Relaxed structures: P4/mbm KAlF4(102) on C2/c BiO2(100)

1 cell of KAlF4(102) on 2 of BiO2(100), with [010] along [010]; the film is strained by +3.7% and −4.9% in the plane and +1.4% along its normal. The learned potential PET-MAD placed the film on the substrate, for up to three pairs of terminations. DFT then relaxed up to 6 Å on each side of the interface, with the rest of the substrate held and the rest of the film rigid, and the same atoms of each slab alone.

The interface (14 Al, 32 Bi, 56 F, 14 K and 64 O atoms), relaxed in r2SCAN+rVV10:
180
Lattice="5.1653 0 0 0 11.1246 0 0 0 57.6" pbc="T T F"
Bi 3.697 1.939 7.21
Bi 3.697 7.501 7.21
O 0.402 1.126 7.741
O 4.634 3.796 7.679
O 0.402 6.689 7.741
O 4.634 9.358 7.679
O 2.357 3.048 8.706
O 2.357 8.61 8.706
O 3.01 0.514 8.823
O 3.01 6.077 8.823
Bi 3.931 4.289 9.535
Bi 3.931 9.851 9.535
Bi 1.235 1.476 9.585
Bi 1.235 7.038 9.585
O 0.382 5.327 10.426
O 0.382 10.889 10.426
O 4.843 2.612 10.47
O 4.843 8.174 10.47
O 3.03 4.745 11.344
O 3.03 10.307 11.344
O 2.124 1.957 11.398
O 2.124 7.52 11.398
Bi 3.802 1.066 12.478
Bi 1.363 3.847 12.478
Bi 3.802 6.628 12.478
Bi 1.363 9.41 12.478
O 2.144 0.163 13.574
O 3.021 2.945 13.574
O 2.144 5.726 13.574
O 3.021 8.507 13.574
O 0.334 2.335 14.548
O 4.831 5.116 14.548
O 0.334 7.897 14.548
O 4.831 10.678 14.548
Bi 1.291 0.657 15.408
Bi 3.874 3.438 15.408
Bi 1.291 6.219 15.408
Bi 3.874 9 15.408
O 2.917 1.76 16.267
O 2.249 4.541 16.267
O 2.917 7.322 16.267
O 2.249 10.103 16.267
O 0.438 1.15 17.241
O 4.727 3.931 17.241
O 0.438 6.712 17.241
O 4.727 9.493 17.241
Bi 3.946 0.247 18.337
Bi 1.22 3.028 18.337
Bi 3.946 5.809 18.337
Bi 1.22 8.591 18.337
O 4.727 2.126 19.433
O 0.438 4.907 19.433
O 4.727 7.688 19.433
O 0.438 10.469 19.433
O 2.249 1.516 20.407
O 2.917 4.297 20.407
O 2.249 7.078 20.407
O 2.917 9.859 20.407
Bi 3.874 2.619 21.266
Bi 1.291 5.4 21.266
Bi 3.874 8.181 21.266
Bi 1.291 10.962 21.266
O 4.831 0.941 22.126
O 0.334 3.722 22.126
O 4.831 6.503 22.126
O 0.334 9.284 22.126
O 2.144 0.331 23.1
O 3.021 3.112 23.1
O 2.144 5.893 23.1
O 3.021 8.675 23.1
Bi 1.363 2.209 24.196
Bi 3.802 4.991 24.196
Bi 1.363 7.772 24.196
Bi 3.802 10.553 24.196
O 3.041 1.331 25.282
O 3.025 6.855 25.27
O 2.139 9.662 25.32
O 2.176 4.068 25.351
O 4.8 9.039 26.129
O 0.322 6.203 26.166
O 0.315 0.654 26.258
O 4.838 3.48 26.263
Bi 3.928 1.808 27.101
Bi 1.266 4.567 27.143
Bi 3.934 7.355 27.058
Bi 1.192 10.05 27.134
O 2.218 8.352 27.837
O 2.762 0.249 27.951
O 2.257 2.854 27.989
O 2.81 5.808 28.009
O 4.874 7.925 28.742
O 4.822 2.131 28.945
O 0.453 5.124 28.92
O 0.515 10.569 28.997
Bi 1.488 1.241 29.474
Bi 1.412 6.968 29.496
K 3.915 4.014 30.608
F 4.077 6.548 30.907
F 1.49 5.012 31.627
F 2.825 8.729 31.887
Al 3.925 7.47 32.309
F 5.138 8.61 32.721
F 3.84 2.073 32.795
F 5.048 6.27 33.23
K 3.935 10.769 33.225
Al 1.397 5.199 33.339
F 2.607 6.724 33.271
F 0.33 3.762 33.598
F 2.942 4.258 33.579
Al 3.992 2.953 34.294
F 1.505 11.012 34.279
K 1.355 8.517 34.823
F 2.453 2.175 35.008
F 1.374 5.577 35.027
F 5.045 1.638 35.064
F 3.891 8.945 35.612
Al 1.406 0.878 35.727
F 4.145 3.822 35.824
K 3.96 6.335 35.923
F 2.973 0.091 36.333
F 0.347 10.678 36.497
F 1.467 6.979 36.974
K 1.384 4.346 37.116
Al 3.966 9.911 37.116
F 1.316 1.724 37.296
F 2.377 9.195 37.667
F 4.96 8.609 37.889
F 3.897 4.951 38.26
K 3.966 2.329 38.442
Al 1.383 7.891 38.439
F 4.036 10.834 38.617
F 2.973 7.175 38.986
F 0.391 6.589 39.21
F 1.453 2.935 39.581
K 1.384 0.309 39.761
Al 3.966 5.874 39.761
F 1.316 8.812 39.941
F 2.377 5.158 40.311
F 4.96 4.572 40.533
F 3.897 0.914 40.904
Al 1.383 3.854 41.084
K 3.966 9.417 41.087
F 4.036 6.797 41.261
F 2.973 3.138 41.631
F 0.391 2.552 41.854
F 1.453 10.022 42.226
Al 3.966 1.837 42.406
K 1.384 7.397 42.405
F 1.316 4.775 42.586
F 2.377 1.121 42.956
F 4.96 0.534 43.178
F 3.897 8.001 43.549
K 3.966 5.38 43.731
Al 1.383 10.942 43.728
F 4.036 2.76 43.906
F 2.944 10.192 44.332
F 0.39 9.639 44.511
F 1.563 5.95 44.899
K 1.36 3.385 44.996
Al 3.978 8.871 45.1
F 1.309 0.777 45.224
F 2.428 8.133 45.74
F 5.006 7.549 45.798
K 3.984 1.217 46.05
F 3.787 3.904 46.047
Al 1.391 6.79 46.443
F 4.083 9.835 46.571
F 0.359 5.406 47.066
F 2.91 5.997 47.108
Al 3.959 4.597 47.639
K 1.32 10.123 47.671
F 2.32 1.373 47.881
F 5.101 3.12 48.006
F 1.22 7.622 47.974
F 2.428 3.751 48.191
Al 1.288 2.328 48.882
F 0.345 0.933 49.247
F 4.176 5.273 49.227
K 1.54 5.697 49.795
F 1.44 3.093 50.379

The strained slab of P4/mbm KAlF4(102) alone (14 Al, 56 F and 14 K atoms), relaxed in r2SCAN+rVV10:
84
Lattice="5.1653 0 0 0 11.1246 0 0 0 33.6" pbc="T T F"
F 4.001 6.667 6.878
K 4.123 4.066 7.428
F 1.597 4.504 7.995
F 2.881 8.796 8.074
Al 3.856 7.413 8.379
F 4.997 5.985 9.069
F 3.797 2.107 9.24
F 2.525 6.612 9.275
F 4.948 8.371 9.303
Al 1.372 5.134 9.595
K 3.954 10.726 9.591
F 0.325 3.724 10.1
F 2.936 4.316 10.164
F 1.507 11.008 10.648
Al 3.973 2.932 10.767
F 1.19 5.802 11.201
K 1.416 8.497 11.156
F 2.424 2.175 11.421
F 5.015 1.589 11.468
F 3.898 8.941 11.991
Al 1.398 0.853 12.11
K 3.944 6.326 12.231
F 4.152 3.761 12.316
F 2.975 0.083 12.702
F 0.361 10.657 12.879
F 1.481 6.957 13.34
K 1.386 4.341 13.482
Al 3.968 9.906 13.482
F 1.318 1.72 13.662
F 2.379 9.19 14.032
F 4.962 8.604 14.254
F 3.899 4.946 14.625
K 3.968 2.325 14.808
Al 1.385 7.887 14.805
F 4.038 10.829 14.982
F 2.975 7.17 15.352
F 0.393 6.584 15.575
F 1.455 2.93 15.947
K 1.386 0.304 16.127
Al 3.968 5.869 16.127
F 1.318 8.807 16.307
F 2.379 5.153 16.677
F 4.962 4.567 16.899
F 3.899 0.909 17.27
Al 1.385 3.849 17.449
K 3.968 9.412 17.452
F 4.038 6.792 17.627
F 2.975 3.133 17.997
F 0.393 2.547 18.22
F 1.455 10.017 18.591
Al 3.968 1.832 18.771
K 1.386 7.392 18.771
F 1.318 4.77 18.951
F 2.379 1.116 19.322
F 4.962 0.529 19.544
F 3.899 7.996 19.915
K 3.968 5.375 20.097
Al 1.385 10.937 20.094
F 4.038 2.755 20.272
F 2.946 10.187 20.698
F 0.392 9.634 20.877
F 1.565 5.945 21.264
K 1.362 3.38 21.362
Al 3.98 8.866 21.466
F 1.311 0.773 21.59
F 2.43 8.128 22.105
F 5.008 7.544 22.164
K 3.986 1.212 22.416
F 3.789 3.899 22.412
Al 1.393 6.786 22.808
F 4.085 9.83 22.936
F 0.36 5.401 23.432
F 2.912 5.993 23.474
Al 3.961 4.592 24.005
K 1.322 10.118 24.037
F 2.321 1.368 24.247
F 1.222 7.617 24.34
F 5.103 3.115 24.372
F 2.43 3.746 24.557
Al 1.29 2.323 25.248
F 0.347 0.928 25.613
F 4.178 5.268 25.593
K 1.542 5.692 26.16
F 1.442 3.088 26.744

The interface (14 Al, 32 Bi, 56 F, 14 K and 64 O atoms), relaxed in r2SCAN+rVV10:
180
Lattice="5.1653 0 0 0 11.1246 0 0 0 57.6" pbc="T T F"
Bi 3.697 1.939 7.198
Bi 3.697 7.501 7.198
O 0.402 1.126 7.729
O 4.634 3.796 7.666
O 0.402 6.689 7.729
O 4.634 9.358 7.666
O 2.357 3.048 8.693
O 2.357 8.61 8.693
O 3.01 0.514 8.81
O 3.01 6.077 8.81
Bi 3.931 4.289 9.522
Bi 3.931 9.851 9.522
Bi 1.235 1.476 9.573
Bi 1.235 7.038 9.573
O 0.382 5.327 10.413
O 0.382 10.889 10.413
O 4.843 2.612 10.457
O 4.843 8.174 10.457
O 3.03 4.745 11.331
O 3.03 10.307 11.331
O 2.124 1.957 11.386
O 2.124 7.52 11.386
Bi 3.802 1.066 12.466
Bi 1.363 3.847 12.466
Bi 3.802 6.628 12.466
Bi 1.363 9.41 12.466
O 2.144 0.163 13.562
O 3.021 2.945 13.562
O 2.144 5.726 13.562
O 3.021 8.507 13.562
O 0.334 2.335 14.536
O 4.831 5.116 14.536
O 0.334 7.897 14.536
O 4.831 10.678 14.536
Bi 1.291 0.657 15.395
Bi 3.874 3.438 15.395
Bi 1.291 6.219 15.395
Bi 3.874 9 15.395
O 2.917 1.76 16.255
O 2.249 4.541 16.255
O 2.917 7.322 16.255
O 2.249 10.103 16.255
O 0.438 1.15 17.229
O 4.727 3.931 17.229
O 0.438 6.712 17.229
O 4.727 9.493 17.229
Bi 3.946 0.247 18.324
Bi 1.22 3.028 18.324
Bi 3.946 5.809 18.324
Bi 1.22 8.591 18.324
O 4.727 2.126 19.42
O 0.438 4.907 19.42
O 4.727 7.688 19.42
O 0.438 10.469 19.42
O 2.249 1.516 20.394
O 2.917 4.297 20.394
O 2.249 7.078 20.394
O 2.917 9.859 20.394
Bi 3.874 2.619 21.254
Bi 1.291 5.4 21.254
Bi 3.874 8.181 21.254
Bi 1.291 10.962 21.254
O 4.831 0.941 22.113
O 0.334 3.722 22.113
O 4.831 6.503 22.113
O 0.334 9.284 22.113
O 2.144 0.331 23.087
O 3.021 3.112 23.087
O 2.144 5.893 23.087
O 3.021 8.675 23.087
Bi 1.363 2.209 24.183
Bi 3.802 4.991 24.183
Bi 1.363 7.772 24.183
Bi 3.802 10.553 24.183
O 3.025 1.293 25.259
O 2.138 4.101 25.307
O 3.043 6.895 25.266
O 2.177 9.631 25.337
O 4.796 3.479 26.125
O 0.322 0.646 26.155
O 0.317 6.218 26.245
O 4.84 9.047 26.249
Bi 3.932 1.794 27.05
Bi 1.194 4.49 27.123
Bi 3.929 7.374 27.084
Bi 1.268 10.134 27.128
O 2.212 2.789 27.827
O 2.764 5.815 27.937
O 2.81 0.245 27.999
O 2.26 8.421 27.974
O 4.864 2.359 28.742
O 4.826 7.695 28.925
O 0.447 10.693 28.902
O 0.523 5.007 28.989
Bi 1.404 1.403 29.491
Bi 1.491 6.809 29.461
K 3.938 9.555 30.588
F 4.106 0.964 30.912
F 1.503 10.526 31.581
Al 4.146 1.838 32.348
F 0.351 2.883 32.302
F 3.093 3.193 32.423
F 4.066 7.494 32.766
F 2.767 0.974 33.18
F 0.044 0.712 33.332
K 4.416 5.122 33.277
Al 1.577 10.669 33.299
F 3.084 9.655 33.439
F 0.476 9.265 33.548
F 1.754 5.373 34.241
Al 4.175 8.422 34.238
K 1.6 2.858 34.65
F 0.106 7.137 35.042
F 2.664 7.651 34.975
F 1.612 10.999 34.995
F 4.133 3.291 35.562
Al 1.636 6.349 35.691
F 4.306 9.33 35.747
K 4.198 0.707 35.952
F 3.206 5.563 36.299
F 0.575 5.023 36.449
F 1.693 1.332 36.923
Al 4.196 4.253 37.075
K 1.614 9.813 37.075
F 1.546 7.191 37.255
F 2.607 3.537 37.626
F 0.026 2.951 37.847
F 4.128 10.418 38.219
Al 1.614 2.234 38.398
K 4.196 7.796 38.401
F 4.266 5.176 38.575
F 3.203 1.517 38.945
F 0.621 0.931 39.169
F 1.684 8.402 39.54
Al 4.196 0.216 39.72
K 1.614 5.776 39.72
F 1.546 3.154 39.9
F 2.607 10.625 40.27
F 0.026 10.038 40.492
F 4.128 6.381 40.863
K 4.196 3.759 41.045
Al 1.614 9.321 41.042
F 4.266 1.139 41.22
F 3.203 8.605 41.59
F 0.621 8.019 41.813
F 1.684 4.364 42.184
K 1.614 1.739 42.364
Al 4.196 7.303 42.365
F 1.546 10.242 42.544
F 2.607 6.588 42.915
F 0.026 6.001 43.137
F 4.128 2.344 43.508
Al 1.614 5.284 43.687
K 4.196 10.847 43.69
F 4.266 8.227 43.865
F 3.19 4.538 44.281
F 0.637 3.954 44.449
F 1.815 0.307 44.898
K 1.62 8.838 45.011
Al 4.227 3.231 45.053
F 1.508 6.212 45.163
F 2.678 2.516 45.707
F 0.073 1.899 45.769
K 4.215 6.782 46.048
F 4.056 9.413 46.137
Al 1.641 1.183 46.423
F 4.351 4.237 46.513
F 3.163 0.413 47.103
F 0.655 10.903 47.104
F 1.99 7.352 47.325
K 1.66 4.619 47.565
Al 4.231 10.191 47.705
F 1.466 2.077 47.918
F 0.022 8.666 48.25
F 2.74 9.363 48.373
Al 1.566 8.038 48.898
F 4.442 10.998 49.236
F 1.432 6.437 49.505
K 1.795 0.278 49.85
F 1.482 8.868 50.391

The strained slab of P4/mbm KAlF4(102) alone (14 Al, 56 F and 14 K atoms), relaxed in r2SCAN+rVV10:
84
Lattice="5.1653 0 0 0 11.1246 0 0 0 33.6" pbc="T T F"
F 4.233 1.006 6.849
K 4.352 9.532 7.4
F 3.115 3.139 8.036
F 1.827 9.968 7.969
Al 4.085 1.754 8.349
F 0.061 0.326 9.04
F 2.751 0.955 9.243
F 4.025 7.575 9.214
F 0.003 2.71 9.285
K 4.179 5.068 9.56
Al 1.6 10.602 9.568
F 0.554 9.192 10.075
F 3.165 9.785 10.138
F 1.735 5.351 10.622
Al 4.202 8.4 10.742
K 1.642 2.841 11.133
F 1.419 0.147 11.172
F 0.078 7.057 11.442
F 2.652 7.643 11.396
F 4.124 3.285 11.966
Al 1.626 6.321 12.085
K 4.176 0.671 12.207
F 4.38 9.23 12.29
F 3.202 5.552 12.677
F 0.589 5.001 12.853
F 1.708 1.3 13.315
Al 4.195 4.25 13.457
K 1.612 9.81 13.456
F 1.544 7.188 13.636
F 2.605 3.534 14.007
F 0.024 2.948 14.229
F 4.126 10.415 14.6
Al 1.612 2.231 14.779
K 4.195 7.793 14.782
F 4.265 5.173 14.957
F 3.202 1.514 15.326
F 0.62 0.928 15.55
F 1.682 8.398 15.921
Al 4.195 0.213 16.101
K 1.612 5.773 16.101
F 1.544 3.151 16.281
F 2.605 10.622 16.652
F 0.024 10.035 16.873
F 4.126 6.378 17.245
K 4.195 3.756 17.427
Al 1.612 9.318 17.424
F 4.265 1.136 17.602
F 3.202 8.602 17.971
F 0.62 8.016 18.195
F 1.682 4.361 18.566
K 1.612 1.736 18.746
Al 4.195 7.3 18.746
F 1.544 10.239 18.926
F 2.605 6.585 19.296
F 0.024 5.998 19.518
F 4.126 2.34 19.889
Al 1.612 5.281 20.069
K 4.195 10.844 20.072
F 4.265 8.223 20.246
F 3.188 4.535 20.663
F 0.635 3.951 20.83
F 1.813 0.303 21.28
Al 4.225 3.228 21.434
K 1.618 8.835 21.393
F 1.507 6.209 21.545
F 2.676 2.513 22.089
F 0.071 1.896 22.151
K 4.213 6.778 22.43
F 4.054 9.41 22.519
Al 1.639 1.18 22.804
F 4.349 4.234 22.895
F 3.161 0.41 23.484
F 0.653 10.9 23.485
F 1.988 7.349 23.707
K 1.659 4.615 23.946
Al 4.229 10.188 24.086
F 1.465 2.074 24.3
F 0.02 8.663 24.631
F 2.738 9.36 24.754
Al 1.564 8.035 25.279
F 4.44 10.994 25.617
F 1.431 6.434 25.887
K 1.794 0.275 26.231
F 1.481 8.864 26.772
